Relaxed structures: P63/mmc Ta4AlC3(0001) on P-3m1 ZrTe2(0001)

7 cells of Ta4AlC3(0001) on 4 of ZrTe2(0001), with [41-50] along [11-20]; the film is strained by −3.3% and −3.3% in the plane and +3.1% along its normal. The learned potential PET-MAD placed the film on the substrate, for up to three pairs of terminations. DFT then relaxed up to 6 Å on each side of the interface, with the rest of the substrate held and the rest of the film rigid, and the same atoms of each slab alone.

The interface (7 Al, 21 C, 28 Ta, 16 Te and 8 Zr atoms), relaxed in r2SCAN+rVV10:
80
Lattice="7.977 0 0 -3.9885 6.9083 0 0 0 36" pbc="T T F"
Te 1.988 1.147 6.518
Te 5.976 1.147 6.518
Te -0.006 4.601 6.518
Te 3.982 4.601 6.518
Zr 1.981 3.439 8.287
Zr 5.97 3.439 8.287
Zr -0.013 6.893 8.287
Zr 3.975 6.893 8.287
Te -0.012 2.299 10.049
Te 3.977 2.299 10.049
Te -2.006 5.753 10.049
Te 1.982 5.753 10.049
Te 2.027 1.128 13.242
Te 5.98 1.139 13.21
Te -0.033 4.547 13.232
Te 3.944 4.62 13.241
Zr 1.951 3.427 14.937
Zr -0.008 0.063 14.973
Zr 5.875 3.409 14.973
Zr 0.07 6.824 14.973
Te -2 5.75 16.659
Te 3.924 2.227 16.872
Te -0.067 2.348 16.886
Te 2.031 5.713 16.895
Ta -0.273 0.859 19.404
Ta 2.577 1.848 19.444
Ta 5.4 2.821 19.39
Ta 0.3 3.791 19.437
Ta -1.996 5.779 19.432
Ta 0.862 6.751 19.395
Ta 3.12 4.798 19.453
C 1.423 0.523 20.625
C 4.282 1.512 20.614
C -0.858 2.486 20.618
C 1.994 3.482 20.644
C 4.843 4.46 20.629
C -0.283 5.454 20.624
C 2.553 6.449 20.618
Ta 3.128 0.191 21.941
Ta 5.977 1.173 21.931
Ta 0.849 2.159 21.949
Ta -1.425 4.133 21.939
Ta 4.265 6.106 21.943
Ta 3.7 3.147 21.952
Ta 1.418 5.126 21.954
C -0.288 0.848 23.309
C 2.564 1.837 23.312
C 5.416 2.822 23.308
C 0.284 3.811 23.31
C 3.135 4.8 23.312
C -1.995 5.783 23.305
C 0.855 6.775 23.309
Ta 1.427 0.524 24.653
Ta 4.276 1.511 24.653
Ta -0.852 2.498 24.653
Ta 1.997 3.485 24.653
Ta 4.846 4.472 24.653
Ta -0.282 5.459 24.653
Ta 2.567 6.446 24.653
C 3.135 0.196 25.975
C 5.984 1.183 25.975
C 0.856 2.17 25.975
C 3.705 3.157 25.975
C -1.424 4.144 25.975
C 1.425 5.13 25.975
C 4.274 6.117 25.975
Ta -0.286 0.854 27.237
Ta 2.563 1.841 27.237
Ta 5.412 2.828 27.237
Ta 0.284 3.814 27.237
Ta 3.133 4.801 27.237
Ta -1.995 5.788 27.237
Ta 0.854 6.775 27.237
Al 1.435 0.524 29.471
Al 4.284 1.511 29.471
Al -0.844 2.498 29.471
Al 2.005 3.484 29.471
Al 4.853 4.471 29.471
Al -0.275 5.458 29.471
Al 2.574 6.445 29.471

The strained slab of P63/mmc Ta4AlC3(0001) alone (7 Al, 21 C and 28 Ta atoms), relaxed in r2SCAN+rVV10:
56
Lattice="7.977 0 0 -3.9885 6.9083 0 0 0 24" pbc="T T F"
Ta -0.266 0.827 7.008
Ta 2.583 1.814 7.008
Ta 5.431 2.801 7.008
Ta 0.303 3.788 7.008
Ta 3.152 4.775 7.008
Ta -1.976 5.762 7.008
Ta 0.873 6.748 7.008
C 1.439 0.502 8.201
C 4.288 1.488 8.201
C -0.841 2.475 8.201
C 2.009 3.462 8.201
C 4.857 4.449 8.201
C -0.271 5.436 8.201
C 2.578 6.423 8.201
Ta 3.145 0.173 9.521
Ta 5.994 1.16 9.521
Ta 0.866 2.147 9.521
Ta 3.715 3.134 9.521
Ta -1.413 4.121 9.521
Ta 1.436 5.108 9.521
Ta 4.285 6.095 9.521
C -0.272 0.832 10.888
C 2.577 1.819 10.888
C 5.426 2.806 10.888
C 0.298 3.793 10.888
C 3.147 4.78 10.888
C -1.981 5.767 10.888
C 0.868 6.754 10.888
Ta 1.433 0.504 12.231
Ta 4.281 1.491 12.231
Ta -0.847 2.478 12.231
Ta 2.002 3.465 12.231
Ta 4.851 4.452 12.231
Ta -0.277 5.439 12.231
Ta 2.572 6.426 12.231
C 3.14 0.176 13.553
C 5.989 1.163 13.553
C 0.861 2.15 13.553
C 3.71 3.137 13.553
C -1.418 4.124 13.553
C 1.431 5.111 13.553
C 4.28 6.098 13.553
Ta -0.281 0.834 14.815
Ta 2.568 1.821 14.815
Ta 5.417 2.808 14.815
Ta 0.289 3.795 14.815
Ta 3.138 4.782 14.815
Ta -1.99 5.768 14.815
Ta 0.859 6.755 14.815
Al 1.44 0.504 17.049
Al 4.289 1.491 17.049
Al -0.839 2.478 17.049
Al 2.01 3.465 17.049
Al 4.859 4.452 17.049
Al -0.269 5.438 17.049
Al 2.58 6.425 17.049

The interface (7 Al, 21 C, 28 Ta, 16 Te and 8 Zr atoms), relaxed in r2SCAN+rVV10:
80
Lattice="7.977 0 0 -3.9885 6.9083 0 0 0 36" pbc="T T F"
Te 1.988 1.147 6.534
Te 5.976 1.147 6.534
Te -0.006 4.601 6.534
Te 3.982 4.601 6.534
Zr 1.981 3.439 8.302
Zr 5.97 3.439 8.302
Zr -0.013 6.893 8.302
Zr 3.975 6.893 8.302
Te -0.012 2.299 10.065
Te 3.977 2.299 10.065
Te -2.006 5.753 10.065
Te 1.982 5.753 10.065
Te 1.983 1.162 13.201
Te 3.961 4.598 13.249
Te 5.986 1.139 13.283
Te 0.003 4.644 13.259
Zr -2.012 3.491 14.942
Zr 0.04 0.042 14.98
Zr 3.903 0.02 14.99
Zr 1.994 3.412 14.97
Te 1.977 5.761 16.718
Te -0.059 2.289 16.888
Te 3.998 2.394 16.894
Te -1.96 5.713 16.909
Al 3.528 0.861 19.383
Al 6.519 1.775 19.4
Al 1.391 2.591 19.382
Al 4.221 3.751 19.407
Al -0.864 4.766 19.403
Al 1.945 5.72 19.387
Al -3.038 6.774 19.391
Ta 5.362 0.456 21.6
Ta 0.239 1.445 21.641
Ta 3.096 2.434 21.64
Ta 5.947 3.417 21.608
Ta 0.822 4.396 21.614
Ta 3.665 5.401 21.607
Ta -1.462 6.374 21.645
C 7.073 0.125 22.858
C 1.955 1.116 22.873
C 4.809 2.102 22.862
C -0.324 3.093 22.865
C 2.53 4.086 22.862
C -2.605 5.059 22.861
C 0.255 6.046 22.863
Ta 3.667 0.78 24.172
Ta 6.513 1.766 24.163
Ta 1.387 2.752 24.172
Ta 4.237 3.744 24.164
Ta -0.891 4.724 24.166
Ta 1.956 5.715 24.163
Ta -3.172 6.7 24.169
C 5.371 0.456 25.517
C 0.243 1.442 25.517
C 3.092 2.429 25.517
C 5.941 3.416 25.517
C 0.813 4.403 25.517
C 3.662 5.39 25.517
C -1.467 6.377 25.517
Ta 7.082 0.128 26.877
Ta 1.954 1.115 26.877
Ta 4.803 2.102 26.877
Ta -0.326 3.089 26.877
Ta 2.523 4.076 26.877
Ta -2.605 5.063 26.877
Ta 0.244 6.049 26.877
C 3.66 0.789 28.191
C 6.509 1.776 28.191
C 1.381 2.762 28.191
C 4.23 3.749 28.191
C -0.898 4.736 28.191
C 1.951 5.723 28.191
C -3.177 6.71 28.191
Ta 5.368 0.463 29.446
Ta 0.24 1.45 29.446
Ta 3.089 2.437 29.446
Ta 5.938 3.424 29.446
Ta 0.81 4.411 29.446
Ta 3.659 5.398 29.446
Ta -1.469 6.385 29.446

The strained slab of P63/mmc Ta4AlC3(0001) alone (7 Al, 21 C and 28 Ta atoms), relaxed in r2SCAN+rVV10:
56
Lattice="7.977 0 0 -3.9885 6.9083 0 0 0 24" pbc="T T F"
Al 3.672 0.794 6.926
Al 6.522 1.782 6.926
Al 1.394 2.769 6.926
Al 4.242 3.755 6.926
Al -0.886 4.742 6.926
Al 1.963 5.729 6.926
Al -3.165 6.716 6.926
Ta 5.387 0.46 9.219
Ta 0.259 1.447 9.219
Ta 3.108 2.434 9.219
Ta 5.957 3.421 9.219
Ta 0.829 4.408 9.219
Ta 3.678 5.395 9.219
Ta -1.45 6.382 9.219
C 7.097 0.13 10.458
C 1.969 1.117 10.458
C 4.818 2.103 10.458
C -0.31 3.09 10.458
C 2.539 4.077 10.458
C -2.59 5.064 10.458
C 0.259 6.051 10.458
Ta 3.687 0.784 11.767
Ta 6.536 1.771 11.767
Ta 1.408 2.758 11.767
Ta 4.257 3.745 11.767
Ta -0.871 4.732 11.767
Ta 1.978 5.719 11.767
Ta -3.15 6.705 11.767
C 5.388 0.458 13.119
C 0.26 1.445 13.119
C 3.109 2.432 13.119
C 5.958 3.419 13.119
C 0.83 4.405 13.119
C 3.679 5.392 13.119
C -1.45 6.379 13.119
Ta 7.099 0.13 14.479
Ta 1.971 1.117 14.479
Ta 4.82 2.104 14.479
Ta -0.309 3.091 14.479
Ta 2.54 4.078 14.479
Ta -2.588 5.065 14.479
Ta 0.261 6.052 14.479
C 3.677 0.791 15.793
C 6.526 1.778 15.793
C 1.398 2.765 15.793
C 4.247 3.752 15.793
C -0.881 4.739 15.793
C 1.968 5.726 15.793
C -3.16 6.712 15.793
Ta 5.385 0.466 17.048
Ta 0.257 1.453 17.048
Ta 3.106 2.44 17.048
Ta 5.955 3.426 17.048
Ta 0.827 4.413 17.048
Ta 3.676 5.4 17.048
Ta -1.452 6.387 17.048
